Relaxed structures from a DFT study of these cases:
- MoOCl4 adsorbed on amorphous Ta2O5 with 4.7 OH per nm²
- the reaction O-H* + MoOCl4 → O-MoOCl3* + HCl on amorphous Ta2O5 with 4.7 OH per nm²
- the reaction MoOCl4 → MoOCl3* + Cl* (with one of the surface's O pulled off it and onto the Mo) on amorphous Ta2O5 with 4.7 OH per nm²
- the reaction O-H* + MoOCl4 → O-MoCl4(OH)* on amorphous Ta2O5 with 4.7 OH per nm²

They can include metastable forms and reference structures, such as a clean host or a free molecule. Learned potentials proposed many of the starting structures, and made any amorphous part.

A slab (Cl4H12MoO67Ta24), relaxed in r2SCAN+rVV10 with the first 49 atoms held:
108
Lattice="11.1278 0 0 -0.443 11.4116 0 0 0 32.5" pbc="T T F"
H 3.724 9.519 6
H 2.882 7.387 6.176
O 2.842 9.295 6.318
O 2.924 6.495 6.567
H 0.595 9.244 6.573
H 1.854 0.684 7.546
O 0.745 9.534 7.479
H 6.773 5.905 7.679
O 9.882 7.999 7.74
O 7.698 6.181 7.752
O 4.599 10.292 7.785
O 2.536 0.328 8.125
O 4.84 5.154 8.054
Ta 2.679 9.712 8.248
Ta 3.183 6.081 8.387
O 7.596 0.341 8.471
O 9.711 10.951 8.577
H 5.228 4.592 8.747
O 1.61 5.16 8.701
O 10.525 2.332 8.774
O 10.202 5.142 8.752
Ta 9.133 6.652 8.841
O 3.209 7.957 8.753
Ta 5.841 0.005 9.033
O 1.934 2.64 8.963
Ta 10.502 9.309 9.037
O 4.866 1.625 9.154
Ta 9.224 1.087 9.33
Ta 0.372 3.85 9.551
O 7.918 2.576 9.663
O 1.227 9.526 9.707
Ta 3.028 1.444 9.814
O 8.508 8.423 9.819
O 3.427 10.754 9.916
O -0.254 7.551 10.128
O 3.652 5.792 10.381
O 8.093 5.994 10.474
O 5.946 4.169 10.618
O 5.814 10.594 10.649
Ta 7.89 4.029 10.814
O 9.86 3.814 10.904
O 9.649 0.663 11.041
O 5.704 8.032 10.97
O 10.435 9.963 11.014
O 1.763 1.004 11.234
O 3.557 2.826 11.165
O 1.224 3.877 11.188
Ta 7.494 7.897 11.373
O 2.809 8.551 11.393
Ta 0.81 8.469 11.53
Ta 4.333 4.61 11.558
Ta 4.382 9.507 11.628
Ta 0.22 0.013 12.221
O 1.277 6.761 12.414
O -0.056 2.036 12.544
O 7.713 9.401 12.467
O 3.771 11.173 12.538
O 8.008 3.529 12.589
Ta 1.951 2.695 12.71
O 10.259 8.083 12.717
O 1.001 9.994 12.706
O 5.393 5.479 12.902
Ta 10.039 3.601 12.973
O 2.936 4.587 12.99
O 10.005 5.441 12.977
O 7.714 6.826 12.997
O 4.804 8.947 13.361
O 3.551 2.243 13.65
O 1.591 0.852 13.73
O 9.695 11.11 13.683
O 0.792 3.918 13.822
Ta 1.697 5.832 13.952
Ta 3.433 0.331 14.097
Ta 9.647 7.023 14.086
Ta 8.19 10.165 14.173
O 6.675 11.293 14.204
Ta 6.506 5.936 14.35
O 3.04 7.021 14.447
O 9.403 3.157 14.74
O 0.156 6.658 14.925
O 8.673 8.494 14.955
O 2.865 9.997 14.954
O 8.38 5.675 15.125
Ta 4.024 8.51 15.184
O 5.662 7.23 15.268
O 4.775 0.777 15.442
O 6.325 4.353 15.382
Ta 8.09 3.777 15.917
Ta 6.508 0.36 16.017
O 1.899 5.096 16.052
O 5.427 9.745 16.114
O 8.03 10.822 16.131
O 7.32 2.052 16.215
O 3.792 3.406 16.254
Cl 1.121 2.099 16.532
H 1.151 5.516 16.517
O 3.506 8.042 16.926
H 8.352 10.342 16.899
H 5.504 9.462 17.036
Mo 2.58 3.696 17.35
H 3.456 7.246 17.48
O 8.719 4.177 17.604
O 6.392 0.048 17.917
H 9.638 4.288 17.959
Cl 0.484 4.637 18.52
Cl 3.697 5.393 18.542
H 6.681 0.679 18.581
Cl 3.12 2.301 19.072

A slab (Cl4H12MoO67Ta24), relaxed in r2SCAN+rVV10 with the first 49 atoms held:
108
Lattice="11.1278 0 0 -0.443 11.4116 0 0 0 32.5" pbc="T T F"
H 3.724 9.519 6
H 2.882 7.387 6.176
O 2.842 9.295 6.318
O 2.924 6.495 6.567
H 0.595 9.244 6.573
H 1.854 0.684 7.546
O 0.745 9.534 7.479
H 6.773 5.905 7.679
O 9.882 7.999 7.74
O 7.698 6.181 7.752
O 4.599 10.292 7.785
O 2.536 0.328 8.125
O 4.84 5.154 8.054
Ta 2.679 9.712 8.248
Ta 3.183 6.081 8.387
O 7.596 0.341 8.471
O 9.711 10.951 8.577
H 5.228 4.592 8.747
O 1.61 5.16 8.701
O 10.525 2.332 8.774
O 10.202 5.142 8.752
Ta 9.133 6.652 8.841
O 3.209 7.957 8.753
Ta 5.841 0.005 9.033
O 1.934 2.64 8.963
Ta 10.502 9.309 9.037
O 4.866 1.625 9.154
Ta 9.224 1.087 9.33
Ta 0.372 3.85 9.551
O 7.918 2.576 9.663
O 1.227 9.526 9.707
Ta 3.028 1.444 9.814
O 8.508 8.423 9.819
O 3.427 10.754 9.916
O -0.254 7.551 10.128
O 3.652 5.792 10.381
O 8.093 5.994 10.474
O 5.946 4.169 10.618
O 5.814 10.594 10.649
Ta 7.89 4.029 10.814
O 9.86 3.814 10.904
O 9.649 0.663 11.041
O 5.704 8.032 10.97
O 10.435 9.963 11.014
O 1.763 1.004 11.234
O 3.557 2.826 11.165
O 1.224 3.877 11.188
Ta 7.494 7.897 11.373
O 2.809 8.551 11.393
Ta 4.326 4.61 11.55
Ta 0.799 8.43 11.551
Ta 4.369 9.523 11.582
Ta -0.223 11.408 12.228
O 1.24 6.762 12.415
O 7.701 9.394 12.478
O 3.757 11.169 12.523
O -0.045 2.035 12.559
O 8.006 3.518 12.592
Ta 1.952 2.709 12.715
O 10.223 8.086 12.722
O 0.993 9.989 12.719
O 5.38 5.51 12.871
Ta 10.03 3.589 12.992
O 2.927 4.584 12.959
O 9.984 5.425 12.99
O 7.719 6.81 12.982
O 4.855 9.003 13.335
O 3.57 2.246 13.656
O 9.674 11.109 13.689
O 1.603 0.866 13.78
O 0.8 3.916 13.854
Ta 1.726 5.819 14.013
Ta 3.447 0.344 14.091
Ta 9.65 7.01 14.093
O 3.054 7.156 14.239
Ta 8.175 10.149 14.185
Ta 6.513 5.932 14.304
O 6.661 11.262 14.252
O 9.404 3.175 14.769
O 0.149 6.639 14.924
Ta 4.058 8.529 15.049
O 8.669 8.478 14.966
O 2.876 9.999 14.975
O 8.342 5.669 15.141
O 5.704 7.253 15.201
O 6.293 4.278 15.265
O 4.771 0.757 15.471
O 2.378 5.328 15.823
Ta 8.007 3.758 15.891
Ta 6.488 0.318 16.084
O 5.355 9.69 16.134
O 7.334 2.011 16.189
O 7.961 10.725 16.187
H 1.897 4.76 16.431
H 3.118 6.739 16.534
O 3.551 7.599 16.797
H 5.827 9.151 16.803
H 8.29 10.217 16.934
O 8.571 4.195 17.621
O 6.335 0.152 17.964
Cl 4.761 5.227 18.21
H 8.188 4.745 18.31
Cl 6.306 8.007 18.457
H 5.566 10.869 18.544
Cl 1.858 6.626 19.041
Mo 4.046 7.291 18.962
Cl 3.516 9.537 19.057
O 4.372 7.071 20.575

A slab (Cl4H12MoO67Ta24), relaxed in r2SCAN+rVV10 with the first 49 atoms held:
108
Lattice="11.1278 0 0 -0.443 11.4116 0 0 0 32.5" pbc="T T F"
H 3.724 9.519 6
H 2.882 7.387 6.176
O 2.842 9.295 6.318
O 2.924 6.495 6.567
H 0.595 9.244 6.573
H 1.854 0.684 7.546
O 0.745 9.534 7.479
H 6.773 5.905 7.679
O 9.882 7.999 7.74
O 7.698 6.181 7.752
O 4.599 10.292 7.785
O 2.536 0.328 8.125
O 4.84 5.154 8.054
Ta 2.679 9.712 8.248
Ta 3.183 6.081 8.387
O 7.596 0.341 8.471
O 9.711 10.951 8.577
H 5.228 4.592 8.747
O 1.61 5.16 8.701
O 10.525 2.332 8.774
O 10.202 5.142 8.752
Ta 9.133 6.652 8.841
O 3.209 7.957 8.753
Ta 5.841 0.005 9.033
O 1.934 2.64 8.963
Ta 10.502 9.309 9.037
O 4.866 1.625 9.154
Ta 9.224 1.087 9.33
Ta 0.372 3.85 9.551
O 7.918 2.576 9.663
O 1.227 9.526 9.707
Ta 3.028 1.444 9.814
O 8.508 8.423 9.819
O 3.427 10.754 9.916
O -0.254 7.551 10.128
O 3.652 5.792 10.381
O 8.093 5.994 10.474
O 5.946 4.169 10.618
O 5.814 10.594 10.649
Ta 7.89 4.029 10.814
O 9.86 3.814 10.904
O 9.649 0.663 11.041
O 5.704 8.032 10.97
O 10.435 9.963 11.014
O 1.763 1.004 11.234
O 3.557 2.826 11.165
O 1.224 3.877 11.188
Ta 7.494 7.897 11.373
O 2.809 8.551 11.393
Ta 0.81 8.47 11.53
Ta 4.334 4.61 11.557
Ta 4.383 9.507 11.627
Ta 0.221 0.014 12.221
O 1.274 6.759 12.411
O -0.055 2.036 12.546
O 7.713 9.402 12.466
O 3.772 11.175 12.535
O 8.007 3.528 12.589
Ta 1.951 2.696 12.711
O 10.257 8.084 12.716
O 1.001 9.995 12.706
O 5.392 5.479 12.902
Ta 10.038 3.601 12.973
O 2.936 4.587 12.99
O 10.003 5.441 12.978
O 7.713 6.826 12.997
O 4.805 8.95 13.361
O 3.552 2.245 13.649
O 1.594 0.854 13.733
O 9.696 11.111 13.684
O 0.792 3.92 13.823
Ta 1.695 5.833 13.949
Ta 3.436 0.332 14.094
Ta 9.646 7.024 14.085
Ta 8.19 10.166 14.171
O 6.679 11.298 14.204
Ta 6.504 5.937 14.352
O 3.039 7.025 14.439
O 9.401 3.16 14.741
O 0.156 6.661 14.923
O 8.673 8.495 14.954
O 2.864 9.999 14.953
O 8.377 5.678 15.128
Ta 4.022 8.511 15.182
O 5.659 7.231 15.268
O 4.777 0.777 15.44
O 6.322 4.353 15.383
Ta 8.087 3.779 15.919
Ta 6.509 0.36 16.017
O 1.901 5.109 16.051
O 5.423 9.746 16.115
O 8.026 10.812 16.133
O 7.322 2.051 16.215
O 3.763 3.379 16.272
Cl 1.054 2.138 16.543
H 1.164 5.547 16.516
O 3.501 8.038 16.923
H 8.34 10.314 16.893
H 5.501 9.462 17.036
Mo 2.55 3.701 17.358
H 3.456 7.243 17.478
O 8.717 4.18 17.605
O 6.392 0.051 17.918
H 9.633 4.308 17.96
Cl 0.471 4.698 18.519
Cl 3.7 5.387 18.538
H 6.697 0.674 18.582
Cl 3.048 2.31 19.094

A slab (Cl4H12MoO67Ta24), relaxed in r2SCAN+rVV10 with the first 49 atoms held:
108
Lattice="11.1278 0 0 -0.443 11.4116 0 0 0 32.5" pbc="T T F"
H 3.724 9.519 6
H 2.882 7.387 6.176
O 2.842 9.295 6.318
O 2.924 6.495 6.567
H 0.595 9.244 6.573
H 1.854 0.684 7.546
O 0.745 9.534 7.479
H 6.773 5.905 7.679
O 9.882 7.999 7.74
O 7.698 6.181 7.752
O 4.599 10.292 7.785
O 2.536 0.328 8.125
O 4.84 5.154 8.054
Ta 2.679 9.712 8.248
Ta 3.183 6.081 8.387
O 7.596 0.341 8.471
O 9.711 10.951 8.577
H 5.228 4.592 8.747
O 1.61 5.16 8.701
O 10.525 2.332 8.774
O 10.202 5.142 8.752
Ta 9.133 6.652 8.841
O 3.209 7.957 8.753
Ta 5.841 0.005 9.033
O 1.934 2.64 8.963
Ta 10.502 9.309 9.037
O 4.866 1.625 9.154
Ta 9.224 1.087 9.33
Ta 0.372 3.85 9.551
O 7.918 2.576 9.663
O 1.227 9.526 9.707
Ta 3.028 1.444 9.814
O 8.508 8.423 9.819
O 3.427 10.754 9.916
O -0.254 7.551 10.128
O 3.652 5.792 10.381
O 8.093 5.994 10.474
O 5.946 4.169 10.618
O 5.814 10.594 10.649
Ta 7.89 4.029 10.814
O 9.86 3.814 10.904
O 9.649 0.663 11.041
O 5.704 8.032 10.97
O 10.435 9.963 11.014
O 1.763 1.004 11.234
O 3.557 2.826 11.165
O 1.224 3.877 11.188
Ta 7.494 7.897 11.373
O 2.809 8.551 11.393
Ta 4.339 4.608 11.546
Ta 0.799 8.47 11.544
Ta 4.366 9.523 11.57
Ta 0.222 0.009 12.235
O 1.364 6.786 12.493
O 7.676 9.399 12.488
O -0.063 2.029 12.606
O 7.959 3.528 12.579
O 3.823 11.193 12.563
Ta 1.91 2.724 12.706
O 1.024 9.992 12.69
O 10.316 8.039 12.756
O 2.923 4.633 12.94
O 5.408 5.472 12.886
O 9.95 5.413 13.033
O 7.733 6.835 13.019
Ta 9.954 3.569 13.071
O 4.774 8.88 13.289
O 1.68 0.853 13.705
O 9.737 10.991 13.673
O 3.51 2.384 13.796
O 0.792 3.943 13.835
Ta 1.73 5.845 14.006
Ta 3.546 0.415 14.128
Ta 9.659 7.005 14.141
O 7.435 0.275 14.172
Ta 8.146 10.182 14.189
Ta 6.558 5.844 14.335
O 9.288 3.172 14.754
O 2.958 7.116 14.754
H 3.234 3.734 14.998
O 0.188 6.54 14.968
O 8.749 8.515 14.989
O 3.076 10.091 15.025
Ta 4.183 8.538 15.104
O 6.44 4.189 15.233
O 8.379 5.741 15.224
O 5.023 0.886 15.311
O 5.61 7.054 15.296
O 6.095 9.646 15.367
O 2.789 4.41 15.581
Ta 6.731 0.484 15.989
H 6.442 9.159 16.127
Ta 8.123 3.887 16.187
O 8.21 10.935 16.155
Cl 2.051 1.778 16.649
O 7.467 2.112 16.557
H 8.508 10.417 16.908
O 4.234 8.645 17.058
Cl 10.303 4.08 17.302
Mo 2.764 3.821 17.445
H 4.463 7.863 17.569
O 5.735 11.102 17.621
O 4.369 3.557 17.711
H 5.181 10.309 17.705
O 7.513 4.693 17.8
Cl 2.362 6.029 17.854
H 8.062 4.967 18.537
Cl 1.876 3.301 19.472

A slab (Cl4H12MoO67Ta24), relaxed in r2SCAN+rVV10 with the first 49 atoms held:
108
Lattice="11.1278 0 0 -0.443 11.4116 0 0 0 32.5" pbc="T T F"
H 3.724 9.519 6
H 2.882 7.387 6.176
O 2.842 9.295 6.318
O 2.924 6.495 6.567
H 0.595 9.244 6.573
H 1.854 0.684 7.546
O 0.745 9.534 7.479
H 6.773 5.905 7.679
O 9.882 7.999 7.74
O 7.698 6.181 7.752
O 4.599 10.292 7.785
O 2.536 0.328 8.125
O 4.84 5.154 8.054
Ta 2.679 9.712 8.248
Ta 3.183 6.081 8.387
O 7.596 0.341 8.471
O 9.711 10.951 8.577
H 5.228 4.592 8.747
O 1.61 5.16 8.701
O 10.525 2.332 8.774
O 10.202 5.142 8.752
Ta 9.133 6.652 8.841
O 3.209 7.957 8.753
Ta 5.841 0.005 9.033
O 1.934 2.64 8.963
Ta 10.502 9.309 9.037
O 4.866 1.625 9.154
Ta 9.224 1.087 9.33
Ta 0.372 3.85 9.551
O 7.918 2.576 9.663
O 1.227 9.526 9.707
Ta 3.028 1.444 9.814
O 8.508 8.423 9.819
O 3.427 10.754 9.916
O -0.254 7.551 10.128
O 3.652 5.792 10.381
O 8.093 5.994 10.474
O 5.946 4.169 10.618
O 5.814 10.594 10.649
Ta 7.89 4.029 10.814
O 9.86 3.814 10.904
O 9.649 0.663 11.041
O 5.704 8.032 10.97
O 10.435 9.963 11.014
O 1.763 1.004 11.234
O 3.557 2.826 11.165
O 1.224 3.877 11.188
Ta 7.494 7.897 11.373
O 2.809 8.551 11.393
Ta 0.807 8.47 11.527
Ta 4.336 4.615 11.556
Ta 4.381 9.5 11.625
Ta 0.228 0.013 12.221
O 1.273 6.753 12.378
O 7.711 9.403 12.469
O 3.797 11.186 12.539
O -0.05 2.034 12.571
O 7.986 3.517 12.583
Ta 1.962 2.702 12.695
O 10.25 8.066 12.72
O 0.999 9.993 12.71
O 5.386 5.509 12.887
Ta 9.978 3.559 13.035
O 2.922 4.596 12.966
O 10.015 5.405 13.049
O 7.721 6.82 12.997
O 4.763 8.906 13.349
O 3.57 2.283 13.673
O 9.718 11.107 13.693
O 1.636 0.866 13.752
O 0.812 3.875 13.877
Ta 1.679 5.85 13.933
Ta 3.495 0.368 14.101
Ta 9.66 7.018 14.112
Ta 8.201 10.173 14.163
O 6.735 11.34 14.222
Ta 6.521 5.926 14.332
O 3.013 7.026 14.458
O 9.367 3.172 14.761
O 0.191 6.696 14.923
O 8.672 8.5 14.96
O 2.936 10.04 14.984
O 6.399 4.248 15.224
O 8.354 5.739 15.186
Ta 4.032 8.507 15.205
O 5.645 7.179 15.294
O 4.865 0.801 15.435
H 0.845 2.828 15.362
O 2.046 4.927 15.911
O 5.513 9.691 16.025
Ta 6.588 0.409 16.06
Ta 8.079 3.872 16.068
O 1.192 2.512 16.231
O 8.034 10.792 16.161
O 7.447 2.063 16.269
H 6.141 9.126 16.49
O 3.441 8.03 16.924
H 8.467 10.406 16.926
Cl 10.357 4.508 17.244
Mo 1.895 3.862 17.28
H 2.98 7.345 17.427
Cl 4.041 3.298 17.475
O 7.58 4.415 17.808
O 6.321 0.138 17.925
H 5.403 10.849 18.376
H 8.148 4.593 18.562
Cl 1.875 5.734 18.701
Cl 1.235 2.606 19.13

A slab (Cl4H12MoO67Ta24), relaxed in r2SCAN+rVV10 with the first 49 atoms held:
108
Lattice="11.1278 0 0 -0.443 11.4116 0 0 0 32.5" pbc="T T F"
H 3.724 9.519 6
H 2.882 7.387 6.176
O 2.842 9.295 6.318
O 2.924 6.495 6.567
H 0.595 9.244 6.573
H 1.854 0.684 7.546
O 0.745 9.534 7.479
H 6.773 5.905 7.679
O 9.882 7.999 7.74
O 7.698 6.181 7.752
O 4.599 10.292 7.785
O 2.536 0.328 8.125
O 4.84 5.154 8.054
Ta 2.679 9.712 8.248
Ta 3.183 6.081 8.387
O 7.596 0.341 8.471
O 9.711 10.951 8.577
H 5.228 4.592 8.747
O 1.61 5.16 8.701
O 10.525 2.332 8.774
O 10.202 5.142 8.752
Ta 9.133 6.652 8.841
O 3.209 7.957 8.753
Ta 5.841 0.005 9.033
O 1.934 2.64 8.963
Ta 10.502 9.309 9.037
O 4.866 1.625 9.154
Ta 9.224 1.087 9.33
Ta 0.372 3.85 9.551
O 7.918 2.576 9.663
O 1.227 9.526 9.707
Ta 3.028 1.444 9.814
O 8.508 8.423 9.819
O 3.427 10.754 9.916
O -0.254 7.551 10.128
O 3.652 5.792 10.381
O 8.093 5.994 10.474
O 5.946 4.169 10.618
O 5.814 10.594 10.649
Ta 7.89 4.029 10.814
O 9.86 3.814 10.904
O 9.649 0.663 11.041
O 5.704 8.032 10.97
O 10.435 9.963 11.014
O 1.763 1.004 11.234
O 3.557 2.826 11.165
O 1.224 3.877 11.188
Ta 7.494 7.897 11.373
O 2.809 8.551 11.393
Ta 0.808 8.429 11.547
Ta 4.327 4.61 11.552
Ta 4.377 9.513 11.608
Ta -0.206 11.409 12.211
O 1.216 6.767 12.416
O 7.711 9.413 12.454
O 3.751 11.205 12.504
O -0.049 2.038 12.56
O 8.014 3.509 12.591
Ta 1.946 2.722 12.717
O 10.197 8.105 12.713
O 0.993 9.986 12.724
O 5.374 5.5 12.897
Ta 10.037 3.599 12.982
O 2.921 4.597 12.957
O 9.964 5.437 12.979
O 7.687 6.83 12.997
O 4.821 9.013 13.341
O 3.567 2.282 13.673
O 9.712 11.118 13.695
O 1.615 0.876 13.759
O 0.791 3.926 13.846
Ta 1.758 5.846 14.022
Ta 3.468 0.372 14.075
Ta 9.655 7.017 14.082
Ta 8.214 10.146 14.147
O 3.095 7.148 14.202
O 6.724 11.286 14.231
Ta 6.48 5.966 14.334
O 9.413 3.204 14.783
O 0.151 6.667 14.914
O 8.665 8.484 14.972
O 2.889 10.071 15.013
O 8.333 5.693 15.134
Ta 3.998 8.537 15.145
O 6.28 4.33 15.322
O 5.669 7.273 15.271
O 4.861 0.776 15.411
O 2.307 5.319 15.844
Ta 8.025 3.804 15.895
Ta 6.551 0.348 16.048
O 5.414 9.695 16.137
O 7.373 2.037 16.184
O 8.004 10.736 16.166
H 1.748 4.78 16.414
H 6.085 9.094 16.482
Cl 2.499 2.066 16.699
H 2.958 6.885 16.741
Cl 0.175 10.894 16.715
O 3.319 7.794 16.752
H 8.39 10.274 16.915
O 8.465 4.273 17.649
O 6.362 0.183 17.952
Mo 0.766 1.343 17.984
H 9.289 4.118 18.131
Cl 0.424 3.661 18.31
H 5.509 10.87 18.426
Cl 9.67 1.192 18.47
O 1.498 0.849 19.377

A slab (Cl3H11MoO67Ta24), relaxed in r2SCAN+rVV10 with the first 49 atoms held:
106
Lattice="11.1278 0 0 -0.443 11.4116 0 0 0 32.5" pbc="T T F"
H 3.724 9.519 6
H 2.882 7.387 6.176
O 2.842 9.295 6.318
O 2.924 6.495 6.567
H 0.595 9.244 6.573
H 1.854 0.684 7.546
O 0.745 9.534 7.479
H 6.773 5.905 7.679
O 9.882 7.999 7.74
O 7.698 6.181 7.752
O 4.599 10.291 7.785
O 2.536 0.328 8.125
O 4.84 5.154 8.054
Ta 2.679 9.712 8.248
Ta 3.183 6.081 8.387
O 7.596 0.341 8.471
O 9.711 10.951 8.577
H 5.228 4.593 8.747
O 1.61 5.16 8.701
O 10.525 2.332 8.774
O 10.202 5.142 8.752
Ta 9.133 6.652 8.841
O 3.209 7.957 8.753
Ta 5.841 0.005 9.033
O 1.934 2.64 8.963
Ta 10.502 9.309 9.037
O 4.866 1.625 9.154
Ta 9.224 1.087 9.33
Ta 0.371 3.85 9.551
O 7.918 2.576 9.663
O 1.227 9.525 9.707
Ta 3.028 1.444 9.814
O 8.508 8.423 9.819
O 3.427 10.754 9.916
O -0.254 7.551 10.129
O 3.652 5.793 10.381
O 8.093 5.995 10.474
O 5.946 4.169 10.618
O 5.814 10.594 10.649
Ta 7.89 4.029 10.814
O 9.86 3.814 10.904
O 9.649 0.663 11.041
O 5.704 8.032 10.97
O 10.435 9.963 11.014
O 1.763 1.004 11.234
O 3.557 2.826 11.165
O 1.224 3.877 11.188
Ta 7.494 7.897 11.373
O 2.809 8.551 11.393
Ta 0.799 8.469 11.545
Ta 4.339 4.618 11.557
Ta 4.371 9.513 11.59
Ta 0.207 0.012 12.234
O 1.327 6.79 12.432
O -0.046 2.03 12.538
O 7.722 9.388 12.474
O 3.826 11.154 12.532
O 8.007 3.527 12.587
Ta 1.963 2.697 12.702
O 1.009 10.015 12.692
O 10.294 8.065 12.774
O 5.38 5.537 12.874
Ta 10.042 3.588 12.979
O 2.931 4.582 12.963
O 10.015 5.431 12.979
O 7.716 6.818 12.995
O 4.78 8.875 13.347
O 3.581 2.254 13.63
O 9.688 11.105 13.695
O 1.608 0.879 13.776
O 0.797 3.893 13.843
Ta 1.729 5.838 13.961
Ta 3.462 0.345 14.083
Ta 9.658 6.978 14.125
Ta 8.186 10.139 14.2
O 6.664 11.226 14.244
Ta 6.507 5.926 14.343
O 3.019 6.954 14.639
O 9.394 3.111 14.722
O 2.867 9.975 14.828
O 8.641 8.439 14.946
O 0.178 6.575 14.959
O 8.341 5.628 15.126
Ta 4.123 8.579 15.133
O 6.271 4.244 15.212
O 5.617 7.147 15.337
O 4.727 0.747 15.491
Ta 7.969 3.622 15.846
O 2.204 4.693 15.842
H 1.589 3.969 16.01
Ta 6.422 0.154 16.102
O 5.301 9.7 16.062
O 7.303 1.921 16.191
O 7.971 10.68 16.189
Cl 0.35 9.757 16.51
H 2.352 5.155 16.696
O 2.941 8.345 16.892
H 8.317 10.132 16.902
O 8.55 4.143 17.548
H 8.988 4.969 17.793
Mo 1.442 8.21 17.828
O 6.298 0.092 17.993
Cl 10.418 7.2 18.038
Cl 2.182 6.066 18.562
H 5.665 10.786 18.598
O 1.689 9.069 19.227

A slab (H12O66Ta24), relaxed in r2SCAN+rVV10 with the first 49 atoms held:
102
Lattice="11.1278 0 0 -0.443 11.4116 0 0 0 32.5" pbc="T T F"
H 3.724 9.519 6
H 2.882 7.387 6.176
O 2.842 9.295 6.318
O 2.924 6.495 6.567
H 0.595 9.244 6.573
H 1.854 0.684 7.546
O 0.745 9.534 7.479
H 6.773 5.905 7.679
O 9.882 7.999 7.74
O 7.698 6.181 7.752
O 4.599 10.292 7.785
O 2.536 0.328 8.125
O 4.84 5.154 8.054
Ta 2.679 9.712 8.248
Ta 3.183 6.081 8.387
O 7.596 0.341 8.471
O 9.711 10.951 8.577
H 5.228 4.592 8.747
O 1.61 5.16 8.701
O 10.525 2.332 8.774
O 10.202 5.142 8.752
Ta 9.133 6.652 8.841
O 3.209 7.957 8.753
Ta 5.841 0.005 9.033
O 1.934 2.64 8.963
Ta 10.502 9.309 9.037
O 4.866 1.625 9.154
Ta 9.224 1.087 9.33
Ta 0.372 3.85 9.551
O 7.918 2.576 9.663
O 1.227 9.526 9.707
Ta 3.028 1.444 9.814
O 8.508 8.423 9.819
O 3.427 10.754 9.916
O -0.254 7.551 10.128
O 3.652 5.792 10.381
O 8.093 5.994 10.474
O 5.946 4.169 10.618
O 5.814 10.594 10.649
Ta 7.89 4.029 10.814
O 9.86 3.814 10.904
O 9.649 0.663 11.041
O 5.704 8.032 10.97
O 10.435 9.963 11.014
O 1.763 1.004 11.234
O 3.557 2.826 11.165
O 1.224 3.877 11.188
Ta 7.494 7.897 11.373
O 2.809 8.551 11.393
Ta 4.355 4.64 11.565
Ta 0.81 8.476 11.552
Ta 4.393 9.473 11.606
O 1.363 6.64 12.015
Ta 0.172 0.009 12.25
O 7.747 9.468 12.332
O -0.077 2.029 12.519
O 3.792 11.106 12.539
O 8.078 3.674 12.625
O 1.106 10.105 12.629
Ta 2.014 2.593 12.689
O 5.401 5.594 12.852
O 7.783 6.782 12.892
Ta 10.119 3.634 12.967
O 2.957 4.524 12.987
O 10.608 8.08 13.088
O 10.485 5.46 13.195
O 4.759 8.833 13.344
O 3.567 2.089 13.633
Ta 1.455 5.676 13.559
O 9.676 11.013 13.694
O 1.515 0.848 13.784
O 0.904 3.726 13.889
Ta 3.311 0.151 14.051
Ta 8.056 10.167 14.098
O 6.582 11.325 14.14
Ta 6.597 6.044 14.271
O 2.74 6.896 14.358
Ta 9.764 7.245 14.584
O 9.445 3.137 14.704
O 8.094 8.41 14.737
O 2.783 9.83 14.889
O 6.338 4.306 15.032
Ta 3.856 8.262 15.049
O 8.4 5.705 15.184
O 0.409 6.111 15.241
O 5.516 7.106 15.285
O 4.603 0.593 15.472
Ta 7.971 3.655 15.741
H 0.816 6.666 15.921
Ta 6.348 0.213 15.984
O 7.219 1.967 16.038
O 10.334 8.147 15.964
O 5.314 9.627 16.017
O 7.888 10.724 16.106
H 5.986 9.029 16.367
H 8.283 10.188 16.801
O 3.305 7.908 16.85
O 8.412 4.075 17.53
H 3.359 8.497 17.604
H 8.766 4.929 17.794
O 6.304 0.187 17.896
H 6.879 0.63 18.522
